Relaxed surfaces of Ca3Al2C2O2 (R-3m)

Miller indices refer to the conventional cell with roughly a = 3.5 Å, c = 34.4 Å. A slab's termination, or an adsorbate's site, needn't be the most stable one. Unless it was free, the lattice is the bulk crystal's, which may come from another functional.

A (10-17) slab (8 Al, 8 C, 12 Ca and 8 O atoms), relaxed in r2SCAN:
36
Lattice="3.4347 0 0 -1.7173 13.6563 0 0 0 24.4179" pbc="T T F"
Al 0 5.725 7.766
C 1.717 6.658 8.112
Ca 0 8.791 8.052
O 1.717 10.435 8.273
Ca 0 12.166 8.406
O 0 0.172 8.567
Ca 1.717 1.877 8.567
C 0 3.939 8.705
Al 1.717 4.759 9.321
Al 1.717 7.279 10.081
Ca 1.717 10.289 10.606
C 0 8.193 10.654
O 0 11.977 10.743
Ca 0 0.032 10.899
O 1.717 1.692 11.065
C 1.717 5.448 11.229
Ca 0 3.33 11.271
Al 0 6.346 11.812
Al 0 8.822 12.606
Ca 0 11.838 13.147
C 1.717 9.72 13.189
O 1.717 13.476 13.353
Ca 1.717 1.48 13.519
O 0 3.191 13.675
Ca 1.717 4.879 13.812
C 0 6.975 13.764
Al 1.717 7.889 14.337
Al 1.717 10.409 15.097
C 0 11.229 15.713
O 1.717 1.34 15.851
Ca 1.717 13.291 15.851
Ca 0 3.002 16.012
O 1.717 4.733 16.145
C 1.717 8.51 16.306
Ca 0 6.377 16.366
Al 0 9.443 16.652

A (1 0 -1 10) slab (20 Al, 20 C, 30 Ca and 20 O atoms), relaxed in r2SCAN:
90
Lattice="6.8694 0 0 0 15.3829 0 0 0 26.391" pbc="T T F"
Ca 0.002 14.858 7.452
Ca 3.435 12.062 7.707
O 1.566 13.413 7.703
O 5.305 13.413 7.699
Ca 0 11.753 7.767
Al 0 8.837 8.002
Al 3.435 8.898 8.009
C 1.711 9.839 8.205
C 5.159 9.839 8.211
C 3.435 7.302 9.245
C 0 7.291 9.26
Ca 1.717 5.296 9.43
Ca 5.152 5.296 9.431
O 0 0.274 9.593
O 0 3.616 9.692
O 3.434 3.624 9.698
Al 1.723 8.236 9.706
Al 5.147 8.237 9.708
Ca 1.748 1.984 9.83
Ca 5.12 1.985 9.829
O 3.433 0.307 10.011
Al 1.726 10.856 10.022
Al 5.144 10.86 10.024
Ca 1.773 13.936 9.955
Ca 5.095 13.941 9.951
C 0 11.832 10.447
C 3.435 11.871 10.425
C 1.721 9.238 11.461
C 5.149 9.233 11.475
O 1.719 5.517 11.933
O 5.15 5.512 11.925
Ca 3.437 7.167 11.858
Ca 6.867 7.168 11.858
Al 0.002 10.229 11.882
Al 3.434 10.227 11.889
Ca 3.435 3.869 12.034
Ca 6.869 3.863 12.023
O 1.696 2.143 12.139
O 5.173 2.143 12.141
Al 6.863 12.801 12.243
Ca 6.867 0.447 12.301
Ca 3.436 0.457 12.299
Al 3.441 12.808 12.262
C 1.712 13.799 12.697
C 5.157 13.814 12.687
C 3.44 11.17 13.694
C 6.864 11.155 13.704
Ca 1.716 9.13 14.092
Ca 5.154 9.139 14.09
Al 1.711 12.162 14.129
Al 5.159 12.168 14.148
O 3.456 7.443 14.252
O 6.849 7.443 14.25
Ca 1.717 5.717 14.357
Ca 5.153 5.723 14.368
Ca 1.715 2.419 14.533
Ca 5.154 2.419 14.533
O 0.002 4.074 14.466
O 3.433 4.07 14.458
Al 1.718 14.743 14.502
Al 5.15 14.74 14.509
C 3.431 0.348 14.93
C 0.003 0.353 14.916
C 5.152 13.137 15.944
C 1.717 13.098 15.966
O 1.719 9.279 16.38
Ca 0.057 11.028 16.44
Ca 3.379 11.033 16.436
Al 0.008 14.109 16.367
Al 3.426 14.113 16.369
Ca 0.032 7.602 16.562
Ca 3.404 7.602 16.561
Al 0.005 1.349 16.683
Al 3.429 1.35 16.685
O 1.718 5.962 16.693
O 5.152 5.971 16.699
O 5.152 9.312 16.798
Ca 0 4.29 16.96
Ca 3.435 4.29 16.961
C 1.717 2.284 17.146
C 5.152 2.295 17.131
C 3.441 15.13 18.186
C 6.863 15.13 18.18
Al 1.717 0.688 18.382
Al 5.152 0.749 18.389
Ca 5.152 13.216 18.624
O 3.586 11.556 18.688
O 6.716 11.556 18.692
Ca 1.717 12.907 18.684
Ca 5.15 10.111 18.939

A (10-14) slab (16 Al, 16 C, 24 Ca and 16 O atoms), relaxed in r2SCAN:
72
Lattice="6.8694 0 0 0 12.4118 0 0 0 26.2943" pbc="T T F"
Ca 0 0.478 7.582
O 1.561 1.836 8.11
O 5.308 1.836 8.11
Ca 3.435 3.185 8.335
Ca 0 3.477 8.401
Al 1.721 7.233 8.417
Al 5.149 7.233 8.417
C 3.435 8.087 8.949
C 1.713 5.322 8.978
C 5.156 5.322 8.978
C 0 8.086 8.952
Ca 1.757 10.099 9.354
Ca 5.112 10.099 9.354
O 0 11.732 9.569
Al 3.435 5.945 9.731
Al 0 5.996 9.757
O 3.435 11.629 9.934
Ca 1.763 0.976 10.241
Ca 5.107 0.976 10.241
O 3.435 2.56 10.784
O 0 2.585 10.877
Al 3.435 8.249 11.021
Al 0 8.266 11.023
Ca 1.718 4.125 11.322
Ca 5.151 4.125 11.322
C 0 6.241 11.749
C 3.435 6.226 11.749
C 1.716 9.036 11.757
C 5.153 9.036 11.757
Ca 0 11.11 12.14
Ca 3.435 11.106 12.155
Al 1.716 6.972 12.505
Al 5.154 6.972 12.505
O 1.693 0.279 12.632
O 5.176 0.279 12.632
Ca 0 1.904 13.135
Ca 3.435 1.898 13.16
O 1.741 3.522 13.662
O 5.128 3.522 13.662
Al 1.719 9.242 13.789
Al 5.151 9.242 13.789
Ca 0 5.108 14.139
Ca 3.435 5.104 14.154
C 1.719 7.178 14.537
C 5.151 7.178 14.537
C 0 9.988 14.545
C 3.435 9.972 14.545
Ca 1.716 12.088 14.973
Ca 5.153 12.088 14.973
Al 3.435 7.947 15.271
Al 0 7.965 15.274
O 3.435 1.217 15.417
O 0 1.241 15.511
Ca 1.672 2.826 16.053
Ca 5.197 2.826 16.053
O 0 4.585 16.36
Al 3.435 10.218 16.537
Al 0 10.269 16.563
O 3.435 4.482 16.725
Ca 1.677 6.115 16.94
Ca 5.192 6.115 16.94
C 0 8.127 17.345
C 3.435 8.127 17.343
C 1.721 10.892 17.316
C 5.148 10.892 17.316
Ca 3.435 0.325 17.893
Al 1.714 8.981 17.877
Al 5.156 8.981 17.877
Ca 0 0.617 17.96
O 1.873 1.966 18.185
O 4.996 1.966 18.185
Ca 3.435 3.323 18.712
